Relaxed structures from a DFT study of a vacancy of S beside a vacancy of S across the layer in free-standing monolayer 2H-MoS2

They can include metastable forms and reference structures, such as a clean host or a free molecule. Learned potentials proposed many of the starting structures, and made any amorphous part.

A slab (Mo36S70, charge +2, net moment 2 μB), relaxed in r2SCAN+rVV10:
106
Lattice="19.0338 0 0 -9.5169 16.4837 0 0 0 19" pbc="T T F"
S 6.319 1.838 7.947
S 9.517 1.835 7.948
S 12.715 1.838 7.948
S 3.071 1.857 7.95
S 15.963 1.857 7.949
S -1.558 4.478 7.949
S 1.557 4.476 7.95
S 4.751 4.574 7.947
S 7.928 4.577 7.945
S 11.106 4.577 7.946
S 14.284 4.574 7.947
S -3.166 7.3 7.948
S 0 7.28 7.95
S 3.165 7.299 7.947
S 6.342 7.324 7.945
S 9.517 7.326 7.947
S 12.692 7.323 7.946
S -4.762 10.071 7.948
S -1.587 10.059 7.949
S 1.587 10.059 7.949
S 4.762 10.071 7.948
S 7.932 10.076 7.946
S 11.102 10.076 7.946
S -6.364 12.839 7.948
S -3.185 12.826 7.949
S 0 12.82 7.949
S 3.185 12.826 7.949
S 6.364 12.839 7.948
S 9.517 12.83 7.947
S -8.004 15.643 7.949
S -4.797 15.59 7.95
S -1.597 15.575 7.949
S 1.598 15.575 7.949
S 4.798 15.59 7.95
S 8.004 15.642 7.95
Mo 3.111 0.035 9.5
Mo 6.321 0.011 9.499
Mo 9.517 0.004 9.5
Mo 12.713 0.011 9.5
Mo 15.923 0.035 9.5
Mo 0 0.122 9.5
Mo -1.481 2.686 9.499
Mo 1.481 2.685 9.5
Mo 4.725 2.75 9.5
Mo 7.92 2.748 9.5
Mo 11.114 2.748 9.5
Mo 14.31 2.75 9.5
Mo 0 5.423 9.5
Mo 3.158 5.463 9.5
Mo 6.339 5.491 9.5
Mo 9.517 5.492 9.5
Mo 12.695 5.491 9.5
Mo 15.875 5.464 9.5
Mo -4.754 8.232 9.5
Mo -1.584 8.215 9.5
Mo 1.584 8.215 9.5
Mo 4.754 8.231 9.5
Mo 7.929 8.242 9.5
Mo 11.105 8.242 9.5
Mo -6.351 10.998 9.5
Mo -3.176 10.987 9.5
Mo 0 10.98 9.499
Mo 3.176 10.986 9.5
Mo 6.351 10.997 9.5
Mo 9.517 10.995 9.5
Mo -1.593 13.74 9.499
Mo 1.594 13.74 9.5
Mo -4.78 13.751 9.5
Mo 4.78 13.751 9.5
Mo 7.95 13.763 9.5
Mo 11.083 13.764 9.501
S 0 7.28 11.05
S -3.185 12.826 11.05
S 0 12.82 11.05
S -4.797 15.59 11.05
S -1.598 15.575 11.05
S 4.798 15.59 11.05
S 8.004 15.642 11.05
S 6.319 1.838 11.052
S 9.517 1.834 11.051
S 12.715 1.838 11.052
S 3.072 1.857 11.051
S 15.964 1.857 11.051
S -1.558 4.478 11.05
S 1.558 4.477 11.05
S 4.751 4.574 11.053
S 7.928 4.577 11.054
S 11.106 4.577 11.055
S 14.284 4.574 11.053
S -3.165 7.3 11.053
S 3.165 7.299 11.052
S 6.342 7.323 11.054
S 9.517 7.326 11.053
S 12.692 7.323 11.055
S -4.761 10.072 11.052
S -1.587 10.059 11.05
S 1.587 10.059 11.05
S 4.761 10.071 11.051
S 7.931 10.076 11.055
S 11.103 10.076 11.055
S -6.364 12.839 11.052
S 3.185 12.826 11.05
S 6.363 12.839 11.053
S 9.517 12.83 11.053
S -8.003 15.644 11.051
S 1.598 15.575 11.05

A slab (Mo36S70, charge +1, net moment 1 μB), relaxed in r2SCAN+rVV10:
106
Lattice="19.0338 0 0 -9.5169 16.4837 0 0 0 19" pbc="T T F"
S 6.318 1.839 7.945
S 9.517 1.835 7.945
S 12.715 1.839 7.943
S 15.963 1.857 7.948
S 4.751 4.574 7.947
S 7.927 4.577 7.944
S 11.106 4.577 7.943
S 14.282 4.574 7.944
S -3.167 7.299 7.944
S 3.166 7.298 7.945
S 6.342 7.323 7.944
S 9.517 7.325 7.944
S 12.691 7.323 7.943
S -4.762 10.071 7.945
S -1.588 10.058 7.947
S 1.587 10.057 7.947
S 4.762 10.07 7.946
S 7.931 10.075 7.943
S 11.102 10.076 7.943
S -6.365 12.839 7.944
S -3.186 12.826 7.947
S 0 12.82 7.947
S 3.185 12.825 7.946
S 6.365 12.838 7.943
S 9.517 12.828 7.945
S -1.598 15.576 7.947
S 1.598 15.576 7.946
S 4.798 15.59 7.949
S 3.072 1.858 7.952
S -1.559 4.479 7.95
S 1.559 4.477 7.953
S 0 7.28 7.951
S -8.004 15.642 7.95
S -4.798 15.59 7.951
S 8.004 15.64 7.95
Mo 3.111 0.035 9.502
Mo 6.321 0.012 9.5
Mo 9.517 0.004 9.498
Mo 12.713 0.012 9.498
Mo 15.922 0.034 9.499
Mo 0 0.121 9.502
Mo -1.48 2.685 9.501
Mo 1.481 2.685 9.504
Mo 7.919 2.748 9.5
Mo 11.115 2.748 9.499
Mo 4.725 2.752 9.503
Mo 14.309 2.752 9.5
Mo 0 5.423 9.501
Mo 3.16 5.462 9.503
Mo 6.341 5.492 9.501
Mo 9.517 5.493 9.5
Mo 12.693 5.491 9.499
Mo 15.873 5.463 9.501
Mo -4.754 8.231 9.499
Mo -1.585 8.214 9.5
Mo 1.585 8.214 9.5
Mo 4.753 8.23 9.5
Mo 7.93 8.242 9.5
Mo 11.104 8.242 9.499
Mo -6.351 10.998 9.5
Mo -3.177 10.986 9.499
Mo 0 10.98 9.499
Mo 3.176 10.986 9.499
Mo 6.351 10.998 9.499
Mo 9.517 10.993 9.5
Mo -4.781 13.75 9.5
Mo -1.594 13.74 9.498
Mo 1.594 13.74 9.498
Mo 4.781 13.75 9.498
Mo 7.952 13.761 9.5
Mo 11.081 13.762 9.501
S 0 12.82 11.05
S 4.797 15.589 11.049
S 8.003 15.639 11.05
S 6.32 1.838 11.056
S 9.518 1.834 11.053
S 12.715 1.839 11.054
S 3.074 1.857 11.053
S 15.962 1.857 11.05
S -1.56 4.478 11.051
S 1.559 4.479 11.052
S 4.752 4.575 11.057
S 7.929 4.577 11.056
S 11.106 4.577 11.056
S 14.282 4.574 11.055
S -3.167 7.3 11.056
S 0 7.281 11.051
S 3.166 7.3 11.057
S 6.343 7.324 11.057
S 9.517 7.326 11.055
S 12.691 7.324 11.056
S -4.762 10.071 11.053
S -1.588 10.059 11.051
S 1.587 10.059 11.051
S 4.761 10.071 11.053
S 7.931 10.076 11.056
S 11.103 10.075 11.056
S -6.364 12.838 11.056
S -3.185 12.826 11.051
S 3.185 12.826 11.05
S 6.363 12.838 11.055
S 9.517 12.827 11.055
S -8.004 15.641 11.053
S -4.797 15.589 11.05
S -1.597 15.575 11.051
S 1.598 15.575 11.05

A slab (Mo36S70, charge +1, net moment 3 μB), relaxed in r2SCAN+rVV10:
106
Lattice="19.0338 0 0 -9.5169 16.4837 0 0 0 19" pbc="T T F"
S 3.12 1.842 7.935
S 6.337 1.833 7.946
S 9.517 1.831 7.946
S 12.697 1.834 7.946
S 15.914 1.844 7.935
S 4.757 4.572 7.949
S 7.931 4.58 7.945
S 11.103 4.58 7.945
S 14.277 4.573 7.948
S 6.344 7.327 7.946
S 9.517 7.332 7.947
S 12.69 7.327 7.946
S -4.762 10.074 7.948
S -1.586 10.058 7.948
S 1.587 10.058 7.948
S 4.762 10.074 7.948
S 7.933 10.085 7.945
S 11.102 10.085 7.945
S -6.361 12.846 7.949
S -3.179 12.822 7.948
S 0.001 12.815 7.947
S 3.18 12.822 7.948
S 6.362 12.847 7.949
S 9.517 12.846 7.95
S -4.777 15.581 7.946
S -1.59 15.568 7.947
S 1.591 15.568 7.947
S 4.779 15.582 7.946
S -1.562 4.473 7.963
S 1.561 4.471 7.964
S -3.167 7.298 7.95
S 0 7.284 7.951
S 3.167 7.297 7.95
S -7.994 15.661 7.951
S 7.996 15.662 7.952
Mo 3.144 0.028 9.5
Mo 6.335 0.004 9.5
Mo 9.517 0 9.5
Mo 12.7 0.004 9.5
Mo 15.891 0.029 9.5
Mo 0.004 0.162 9.5
Mo 1.551 2.63 9.5
Mo 17.483 2.635 9.499
Mo 4.75 2.744 9.5
Mo 7.928 2.748 9.5
Mo 11.106 2.748 9.5
Mo 14.284 2.745 9.5
Mo 0 5.434 9.5
Mo 3.159 5.458 9.5
Mo 6.344 5.492 9.5
Mo 9.517 5.497 9.5
Mo 12.69 5.493 9.5
Mo 15.874 5.459 9.5
Mo -4.756 8.235 9.5
Mo -1.583 8.216 9.5
Mo 1.584 8.216 9.5
Mo 4.756 8.234 9.5
Mo 7.929 8.249 9.5
Mo 11.104 8.249 9.5
Mo -6.351 11.003 9.5
Mo -3.173 10.985 9.5
Mo 0 10.979 9.5
Mo 3.173 10.985 9.5
Mo 6.351 11.003 9.5
Mo 9.517 11.008 9.5
Mo -4.769 13.75 9.5
Mo -1.589 13.735 9.5
Mo 1.59 13.735 9.5
Mo -7.945 13.777 9.5
Mo 4.77 13.75 9.5
Mo 7.947 13.778 9.5
S -1.562 4.473 11.037
S 1.561 4.471 11.036
S -3.167 7.298 11.05
S 0 7.283 11.049
S 3.167 7.297 11.049
S 9.517 12.847 11.05
S -7.994 15.661 11.049
S 7.996 15.663 11.047
S 3.12 1.842 11.065
S 6.337 1.833 11.054
S 9.517 1.831 11.054
S 12.697 1.834 11.053
S 15.914 1.844 11.063
S 4.757 4.572 11.051
S 7.931 4.58 11.055
S 11.103 4.58 11.055
S 14.277 4.573 11.051
S 6.344 7.327 11.054
S 9.517 7.332 11.053
S 12.69 7.327 11.054
S -4.762 10.074 11.052
S -1.586 10.058 11.052
S 1.587 10.058 11.052
S 4.762 10.074 11.051
S 7.933 10.085 11.054
S 11.102 10.085 11.054
S -6.361 12.846 11.051
S -3.179 12.822 11.052
S 0.001 12.815 11.053
S 3.18 12.822 11.052
S 6.362 12.847 11.051
S -4.777 15.581 11.054
S -1.59 15.568 11.053
S 1.591 15.568 11.053
S 4.779 15.582 11.053

A slab (Mo36S70), relaxed in r2SCAN+rVV10:
106
Lattice="19.0338 0 0 -9.5169 16.4837 0 0 0 19" pbc="T T F"
S 6.306 1.837 7.949
S 9.515 1.835 7.947
S 12.724 1.838 7.943
S 15.987 1.847 7.942
S -1.537 4.463 7.947
S 4.739 4.567 7.948
S 7.922 4.575 7.946
S 11.109 4.575 7.943
S 14.294 4.568 7.941
S -3.16 7.292 7.946
S 3.158 7.29 7.949
S 6.337 7.32 7.946
S 9.516 7.325 7.944
S 12.695 7.322 7.944
S -4.762 10.071 7.948
S -1.588 10.06 7.95
S 1.586 10.059 7.95
S 4.76 10.07 7.948
S 7.93 10.079 7.944
S 11.103 10.08 7.944
S -6.368 12.849 7.946
S -3.185 12.826 7.949
S -0.002 12.82 7.948
S 3.182 12.824 7.947
S 6.367 12.847 7.943
S 9.518 12.841 7.941
S -1.599 15.575 7.949
S 1.595 15.574 7.946
S 4.791 15.586 7.945
S -8.006 15.668 7.946
S 8.007 15.667 7.943
S 3.047 1.848 7.952
S 1.537 4.461 7.952
S 0 7.286 7.951
S -4.793 15.588 7.952
Mo 3.115 0.032 9.502
Mo 6.32 0.009 9.502
Mo 9.516 0.003 9.499
Mo 12.712 0.009 9.496
Mo 15.917 0.031 9.495
Mo -0.001 0.186 9.497
Mo -1.424 2.653 9.497
Mo 1.424 2.652 9.503
Mo 4.707 2.749 9.503
Mo 7.914 2.745 9.501
Mo 11.119 2.745 9.497
Mo 14.327 2.749 9.495
Mo 0 5.429 9.502
Mo 3.148 5.448 9.503
Mo 15.884 5.449 9.498
Mo 6.332 5.487 9.502
Mo 9.516 5.491 9.499
Mo 12.701 5.487 9.497
Mo -4.749 8.228 9.499
Mo -1.584 8.216 9.501
Mo 1.582 8.216 9.502
Mo 4.748 8.228 9.501
Mo 7.928 8.243 9.499
Mo 11.105 8.242 9.498
Mo -6.352 11.004 9.499
Mo -3.177 10.987 9.5
Mo -0.001 10.981 9.501
Mo 3.175 10.986 9.5
Mo 6.35 11.003 9.498
Mo 9.516 11.002 9.497
Mo -1.593 13.739 9.501
Mo 1.592 13.739 9.499
Mo -4.779 13.752 9.501
Mo 4.778 13.751 9.496
Mo 7.958 13.778 9.495
Mo 11.075 13.779 9.498
S 12.726 1.837 11.049
S 15.987 1.845 11.048
S 3.184 12.826 11.049
S 6.368 12.849 11.05
S 1.598 15.575 11.049
S 4.792 15.587 11.046
S 8.006 15.667 11.047
S 3.048 1.846 11.056
S 6.309 1.837 11.056
S 9.518 1.835 11.051
S -1.539 4.46 11.051
S 1.536 4.462 11.055
S 4.74 4.568 11.059
S 7.925 4.575 11.055
S 11.11 4.575 11.052
S 14.293 4.566 11.052
S -3.161 7.29 11.053
S -0.001 7.286 11.052
S 3.159 7.291 11.056
S 6.339 7.322 11.055
S 9.517 7.326 11.053
S 12.695 7.32 11.052
S -4.763 10.071 11.051
S -1.588 10.06 11.052
S 1.587 10.06 11.052
S 4.761 10.072 11.051
S 7.931 10.081 11.052
S 11.101 10.08 11.052
S -6.37 12.848 11.053
S -3.185 12.825 11.052
S 0 12.821 11.052
S 9.515 12.841 11.052
S -4.794 15.586 11.052
S -1.596 15.575 11.052
S -8.01 15.667 11.051

A slab (Mo36S70, charge +1, net moment 1 μB), relaxed in HSE06:
106
Lattice="18.902 0 0 -9.451 16.3696 0 0 0 19" pbc="T T F"
S 3.054 1.846 7.957
S 6.277 1.826 7.953
S 9.451 1.822 7.955
S 12.625 1.826 7.953
S 15.849 1.845 7.958
S -1.551 4.448 7.958
S 1.55 4.448 7.958
S 4.72 4.542 7.953
S 7.874 4.545 7.952
S 11.029 4.545 7.952
S 14.182 4.543 7.953
S -3.145 7.25 7.953
S 0 7.231 7.958
S 3.145 7.25 7.953
S 6.299 7.273 7.952
S 9.451 7.274 7.952
S 12.603 7.272 7.952
S -4.729 10 7.955
S -1.577 9.989 7.956
S 1.576 9.989 7.956
S 4.729 10.001 7.954
S 7.877 10.005 7.952
S 11.026 10.005 7.952
S -6.32 12.747 7.953
S -3.163 12.736 7.956
S 0 12.731 7.956
S 3.163 12.736 7.956
S 6.319 12.747 7.953
S 9.451 12.738 7.953
S -7.949 15.529 7.958
S -4.763 15.481 7.958
S -1.586 15.467 7.956
S 1.587 15.467 7.956
S 4.763 15.481 7.959
S 7.948 15.529 7.958
Mo 3.09 0.034 9.501
Mo 6.279 0.011 9.5
Mo 9.451 0.003 9.5
Mo 12.624 0.011 9.5
Mo 15.812 0.034 9.501
Mo -0.001 0.115 9.502
Mo -1.475 2.67 9.502
Mo 1.475 2.669 9.501
Mo 4.694 2.733 9.5
Mo 7.865 2.729 9.5
Mo 11.037 2.729 9.5
Mo 14.208 2.733 9.501
Mo 0 5.385 9.501
Mo 3.139 5.425 9.5
Mo 15.762 5.425 9.501
Mo 6.297 5.453 9.5
Mo 9.451 5.454 9.5
Mo 12.605 5.453 9.5
Mo -1.575 8.158 9.5
Mo 1.574 8.159 9.5
Mo 4.721 8.174 9.5
Mo 7.875 8.184 9.5
Mo 11.027 8.184 9.5
Mo 14.181 8.173 9.5
Mo -3.154 10.909 9.5
Mo 0 10.903 9.499
Mo 3.154 10.91 9.5
Mo 6.307 10.92 9.5
Mo 9.451 10.916 9.5
Mo 12.595 10.92 9.5
Mo -1.582 13.644 9.499
Mo 1.583 13.644 9.5
Mo -4.747 13.653 9.5
Mo 4.747 13.653 9.5
Mo 7.897 13.665 9.501
Mo 11.005 13.665 9.501
S 3.055 1.846 11.044
S 6.278 1.825 11.047
S 9.451 1.821 11.045
S 12.625 1.825 11.048
S 15.848 1.845 11.045
S -1.551 4.449 11.044
S 1.551 4.449 11.044
S 4.72 4.543 11.048
S 7.874 4.545 11.048
S 11.028 4.545 11.048
S 14.182 4.543 11.048
S 0 7.232 11.042
S -3.145 7.25 11.048
S 3.145 7.25 11.047
S 6.299 7.273 11.048
S 9.451 7.274 11.048
S 12.603 7.273 11.048
S -4.729 10 11.045
S -1.576 9.989 11.043
S 1.576 9.989 11.043
S 4.729 10 11.045
S 7.876 10.005 11.048
S 11.026 10.005 11.048
S -6.319 12.747 11.048
S -3.162 12.736 11.044
S 0 12.731 11.043
S 3.162 12.736 11.044
S 6.319 12.747 11.048
S 9.451 12.737 11.048
S -7.948 15.529 11.045
S -4.762 15.48 11.042
S -1.586 15.467 11.044
S 1.586 15.466 11.044
S 4.763 15.48 11.043
S 7.948 15.528 11.044

A slab (Mo36S70), relaxed in HSE06:
106
Lattice="18.902 0 0 -9.451 16.3696 0 0 0 19" pbc="T T F"
S 3.026 1.835 7.957
S 6.265 1.825 7.955
S 9.451 1.822 7.956
S 12.637 1.825 7.955
S 15.876 1.834 7.956
S -1.528 4.431 7.957
S 1.527 4.43 7.957
S 4.708 4.536 7.953
S 7.869 4.544 7.954
S 11.032 4.544 7.953
S 14.194 4.536 7.952
S -3.139 7.241 7.955
S 0 7.236 7.958
S 3.138 7.24 7.956
S 6.295 7.271 7.954
S 9.451 7.275 7.954
S 12.607 7.271 7.953
S -4.729 10.001 7.957
S -1.576 9.99 7.957
S 1.577 9.99 7.957
S 4.729 10.001 7.957
S 7.877 10.01 7.954
S 11.025 10.01 7.954
S -3.162 12.737 7.957
S 0 12.731 7.957
S 3.162 12.736 7.956
S -6.324 12.759 7.955
S 6.325 12.759 7.955
S 9.451 12.752 7.952
S -4.759 15.479 7.958
S -1.586 15.467 7.957
S 1.586 15.467 7.957
S 4.759 15.479 7.957
S -7.952 15.559 7.956
S 7.953 15.559 7.956
Mo 3.095 0.031 9.501
Mo 6.278 0.009 9.5
Mo 9.451 0.004 9.5
Mo 12.624 0.009 9.5
Mo 15.807 0.031 9.5
Mo 0 0.186 9.5
Mo -1.415 2.635 9.5
Mo 1.415 2.634 9.5
Mo 4.675 2.731 9.5
Mo 7.86 2.727 9.5
Mo 11.042 2.727 9.5
Mo 14.227 2.731 9.5
Mo 0 5.392 9.501
Mo 3.128 5.41 9.5
Mo 6.29 5.45 9.5
Mo 12.612 5.45 9.5
Mo 15.774 5.411 9.5
Mo 9.451 5.453 9.5
Mo -4.717 8.171 9.5
Mo -1.572 8.159 9.5
Mo 1.572 8.159 9.5
Mo 4.717 8.171 9.5
Mo 7.874 8.186 9.5
Mo 11.028 8.186 9.5
Mo -6.308 10.927 9.5
Mo -3.154 10.91 9.5
Mo 0 10.905 9.5
Mo 3.154 10.91 9.5
Mo 6.308 10.927 9.5
Mo 9.451 10.926 9.5
Mo -1.582 13.644 9.5
Mo 1.582 13.644 9.5
Mo -4.745 13.656 9.5
Mo 4.746 13.656 9.5
Mo 7.905 13.683 9.5
Mo 10.998 13.683 9.5
S 3.027 1.835 11.044
S 6.265 1.825 11.045
S 9.451 1.822 11.043
S 12.637 1.825 11.045
S 15.875 1.834 11.043
S -1.528 4.43 11.044
S 1.527 4.43 11.044
S 4.708 4.536 11.048
S 7.87 4.544 11.047
S 11.032 4.544 11.046
S 14.194 4.536 11.047
S -3.139 7.241 11.045
S 0 7.236 11.043
S 3.139 7.241 11.045
S 6.295 7.271 11.047
S 9.451 7.275 11.046
S 12.607 7.271 11.046
S -4.729 10.001 11.044
S -1.576 9.99 11.044
S 1.577 9.99 11.044
S 4.729 10.001 11.043
S 7.877 10.01 11.046
S 11.025 10.01 11.046
S -3.162 12.736 11.044
S 0 12.731 11.044
S 3.162 12.737 11.043
S -6.325 12.759 11.045
S 6.325 12.759 11.044
S 9.451 12.752 11.047
S -4.759 15.479 11.043
S -1.586 15.467 11.044
S 1.586 15.467 11.043
S 4.759 15.479 11.042
S -7.953 15.559 11.044
S 7.953 15.559 11.043

A slab (Mo36S70, charge +2), relaxed in HSE06:
106
Lattice="18.902 0 0 -9.451 16.3696 0 0 0 19" pbc="T T F"
S 6.289 1.827 7.949
S 7.878 4.547 7.949
S -3.153 7.258 7.95
S 3.153 7.259 7.948
S 6.303 7.275 7.948
S 12.599 7.274 7.949
S 7.876 10 7.949
S 11.025 10 7.949
S -6.315 12.736 7.949
S 9.452 1.821 7.952
S 12.614 1.827 7.952
S 3.082 1.858 7.957
S 15.821 1.858 7.962
S -1.576 4.464 7.96
S 1.575 4.466 7.957
S 4.733 4.55 7.952
S 11.025 4.547 7.95
S 14.17 4.549 7.954
S 0 7.223 7.957
S 9.451 7.274 7.95
S -4.729 10 7.951
S -1.577 9.987 7.953
S 1.576 9.988 7.953
S 4.729 10.001 7.951
S -3.164 12.737 7.953
S 0 12.731 7.954
S 3.164 12.738 7.954
S 6.315 12.737 7.951
S 9.45 12.723 7.954
S -7.947 15.499 7.96
S -4.77 15.485 7.958
S -1.587 15.468 7.954
S 1.588 15.468 7.955
S 4.77 15.485 7.96
S 7.945 15.5 7.961
Mo -0.001 0.05 9.504
Mo 3.083 0.038 9.501
Mo 6.278 0.014 9.499
Mo 9.451 0.004 9.499
Mo 12.624 0.013 9.501
Mo 15.819 0.038 9.504
Mo -1.53 2.701 9.505
Mo 1.531 2.702 9.499
Mo 4.713 2.737 9.5
Mo 7.87 2.73 9.499
Mo 11.032 2.73 9.501
Mo 14.189 2.737 9.503
Mo 0 5.378 9.5
Mo 3.153 5.44 9.499
Mo 15.749 5.44 9.502
Mo 6.305 5.458 9.499
Mo 9.451 5.455 9.5
Mo 12.597 5.458 9.501
Mo -1.577 8.157 9.498
Mo 1.577 8.157 9.498
Mo 4.725 8.177 9.498
Mo 7.876 8.183 9.499
Mo 11.026 8.183 9.499
Mo 14.176 8.177 9.499
Mo -3.155 10.909 9.498
Mo 0 10.902 9.497
Mo 3.155 10.909 9.498
Mo 6.306 10.915 9.499
Mo 9.451 10.906 9.5
Mo 12.596 10.915 9.499
Mo -1.584 13.645 9.498
Mo 1.583 13.645 9.498
Mo 7.89 13.646 9.502
Mo 11.012 13.646 9.501
Mo -4.75 13.652 9.499
Mo 4.749 13.652 9.5
S 6.29 1.826 11.049
S 9.45 1.82 11.047
S 3.079 1.858 11.042
S 15.821 1.858 11.047
S -1.574 4.466 11.045
S 1.575 4.465 11.042
S 7.878 4.547 11.05
S 4.733 4.55 11.047
S 14.169 4.551 11.05
S 0 7.225 11.04
S -3.152 7.261 11.05
S 3.152 7.261 11.048
S 6.303 7.276 11.049
S 9.451 7.274 11.048
S 12.599 7.276 11.05
S -4.728 10.001 11.046
S -1.576 9.988 11.042
S 1.576 9.988 11.042
S 4.728 10.001 11.046
S 7.875 9.999 11.05
S 11.026 10 11.05
S -6.313 12.735 11.049
S -3.163 12.737 11.042
S 0 12.73 11.041
S 3.163 12.736 11.043
S 9.451 12.721 11.049
S -7.944 15.499 11.044
S -4.769 15.484 11.041
S -1.588 15.466 11.043
S 1.586 15.466 11.044
S 4.768 15.483 11.043
S 7.946 15.499 11.047
S 12.611 1.826 11.052
S 11.023 4.547 11.051
S 6.313 12.735 11.05

A slab (Mo36S70, charge -1, net moment 1 μB), relaxed in r2SCAN+rVV10:
106
Lattice="19.0338 0 0 -9.5169 16.4837 0 0 0 19" pbc="T T F"
S 3.078 1.825 7.933
S 6.317 1.831 7.945
S 9.515 1.832 7.946
S 12.712 1.837 7.944
S 15.949 1.85 7.942
S 4.734 4.561 7.946
S 7.919 4.575 7.945
S 11.101 4.578 7.944
S 14.281 4.574 7.944
S -3.165 7.296 7.945
S -0.002 7.281 7.949
S 3.154 7.281 7.948
S 6.333 7.322 7.946
S 9.511 7.331 7.945
S 12.689 7.328 7.945
S -4.761 10.074 7.947
S -1.585 10.057 7.947
S 1.588 10.056 7.948
S 4.761 10.071 7.948
S 7.929 10.088 7.946
S 11.1 10.089 7.945
S -3.175 12.819 7.947
S 0.005 12.815 7.947
S 3.185 12.824 7.947
S -6.362 12.85 7.946
S 6.372 12.86 7.947
S 9.519 12.857 7.945
S -4.769 15.574 7.944
S -1.588 15.568 7.947
S 1.597 15.571 7.946
S 4.788 15.587 7.947
S -7.98 15.671 7.937
S 1.528 4.436 7.961
S -1.557 4.476 7.951
S 8.019 15.696 7.956
Mo 3.153 0.016 9.5
Mo 6.335 0.001 9.499
Mo 9.52 0 9.499
Mo 12.707 0.007 9.498
Mo 15.901 0.039 9.498
Mo 0.07 0.221 9.499
Mo 1.465 2.567 9.5
Mo -1.481 2.658 9.499
Mo 4.719 2.738 9.5
Mo 7.916 2.743 9.499
Mo 11.111 2.746 9.498
Mo 14.305 2.752 9.498
Mo -0.011 5.43 9.5
Mo 3.143 5.436 9.5
Mo 6.328 5.485 9.499
Mo 9.51 5.494 9.498
Mo 12.69 5.493 9.498
Mo 15.872 5.458 9.499
Mo -4.753 8.233 9.499
Mo -1.583 8.216 9.499
Mo 1.579 8.213 9.499
Mo 4.744 8.226 9.499
Mo 7.923 8.248 9.498
Mo 11.1 8.25 9.498
Mo -6.35 11.007 9.499
Mo -3.172 10.984 9.499
Mo 0.002 10.978 9.499
Mo 3.175 10.986 9.499
Mo 6.35 11.011 9.498
Mo 9.516 11.013 9.498
Mo -4.765 13.746 9.499
Mo -1.585 13.734 9.499
Mo 1.594 13.736 9.499
Mo -7.949 13.785 9.499
Mo 4.775 13.755 9.498
Mo 7.964 13.797 9.498
S 1.528 4.436 11.039
S -1.558 4.476 11.048
S -0.002 7.282 11.05
S 4.761 10.072 11.049
S 6.372 12.86 11.05
S 4.788 15.587 11.049
S 8.018 15.696 11.04
S 3.078 1.824 11.067
S 6.318 1.832 11.053
S 9.516 1.832 11.051
S 12.713 1.837 11.052
S 15.949 1.85 11.054
S 4.735 4.561 11.053
S 7.92 4.575 11.052
S 11.101 4.578 11.052
S 14.281 4.573 11.053
S -3.165 7.296 11.052
S 3.154 7.282 11.051
S 6.334 7.322 11.051
S 9.511 7.331 11.051
S 12.689 7.328 11.052
S -4.762 10.073 11.05
S -1.585 10.057 11.051
S 1.588 10.056 11.051
S 7.93 10.088 11.051
S 11.1 10.089 11.052
S -3.175 12.819 11.052
S 0.005 12.815 11.052
S 3.185 12.824 11.05
S -6.363 12.85 11.052
S 9.518 12.857 11.052
S -4.769 15.574 11.055
S -1.587 15.568 11.052
S 1.598 15.571 11.051
S -7.98 15.67 11.061

A slab (Mo36S70, charge -1, net moment 1 μB), relaxed in HSE06:
106
Lattice="18.902 0 0 -9.451 16.3696 0 0 0 19" pbc="T T F"
S 3.076 1.822 7.942
S 15.829 1.823 7.942
S 6.282 1.821 7.953
S 9.452 1.819 7.955
S 12.622 1.821 7.953
S -1.536 4.423 7.968
S 1.536 4.421 7.968
S 4.715 4.536 7.954
S 7.873 4.546 7.954
S 11.03 4.546 7.954
S 14.188 4.537 7.954
S -3.138 7.238 7.956
S 0.001 7.229 7.958
S 3.14 7.237 7.956
S 6.298 7.275 7.955
S 9.452 7.282 7.955
S 12.606 7.275 7.954
S -4.728 10.003 7.957
S -1.574 9.985 7.956
S 1.577 9.985 7.956
S 4.73 10.003 7.957
S 7.878 10.02 7.955
S 11.026 10.02 7.955
S -3.156 12.731 7.956
S 0.001 12.724 7.955
S 3.159 12.732 7.956
S -6.323 12.768 7.956
S 6.325 12.768 7.956
S 9.452 12.771 7.954
S -4.74 15.471 7.954
S -1.579 15.46 7.955
S 1.582 15.46 7.955
S 4.743 15.472 7.954
S -7.942 15.581 7.956
S 7.946 15.582 7.956
Mo 3.128 0.026 9.5
Mo 6.291 0.003 9.5
Mo 9.452 -0.001 9.5
Mo 12.614 0.004 9.499
Mo 15.778 0.027 9.499
Mo 0.003 0.232 9.5
Mo -1.483 2.583 9.5
Mo 1.485 2.58 9.5
Mo 4.7 2.726 9.5
Mo 7.868 2.726 9.5
Mo 11.036 2.726 9.5
Mo 14.205 2.726 9.499
Mo 0 5.391 9.5
Mo 3.135 5.407 9.5
Mo 15.768 5.408 9.5
Mo 6.295 5.452 9.5
Mo 9.452 5.458 9.5
Mo 12.608 5.453 9.5
Mo -4.717 8.173 9.5
Mo -1.569 8.156 9.5
Mo 1.571 8.156 9.5
Mo 4.718 8.173 9.5
Mo 7.875 8.193 9.5
Mo 11.028 8.194 9.5
Mo -6.306 10.934 9.5
Mo -3.15 10.908 9.5
Mo 0.001 10.9 9.5
Mo 3.153 10.908 9.5
Mo 6.308 10.934 9.5
Mo 9.452 10.939 9.5
Mo -1.576 13.638 9.5
Mo 1.579 13.639 9.5
Mo -7.902 13.699 9.5
Mo -4.735 13.654 9.5
Mo 4.738 13.655 9.499
Mo 7.905 13.699 9.499
S 6.282 1.821 11.046
S 9.452 1.819 11.044
S 12.623 1.821 11.046
S -1.536 4.423 11.032
S 1.536 4.421 11.032
S 4.715 4.536 11.046
S 7.873 4.546 11.046
S 11.03 4.546 11.045
S 14.188 4.536 11.045
S -3.138 7.238 11.043
S 0.001 7.229 11.042
S 3.14 7.237 11.043
S 6.298 7.275 11.045
S 9.452 7.282 11.045
S 12.606 7.275 11.045
S -4.728 10.003 11.042
S -1.574 9.985 11.043
S 1.577 9.985 11.043
S 4.73 10.003 11.042
S 7.878 10.02 11.045
S 11.025 10.02 11.045
S -3.156 12.731 11.044
S 0.002 12.724 11.044
S 3.159 12.732 11.043
S -6.323 12.768 11.043
S 6.326 12.768 11.043
S 9.452 12.771 11.045
S -4.74 15.471 11.046
S -1.579 15.46 11.044
S 1.582 15.46 11.044
S 4.744 15.472 11.045
S -7.942 15.581 11.043
S 7.945 15.582 11.042
S 3.076 1.822 11.058
S 15.829 1.823 11.056
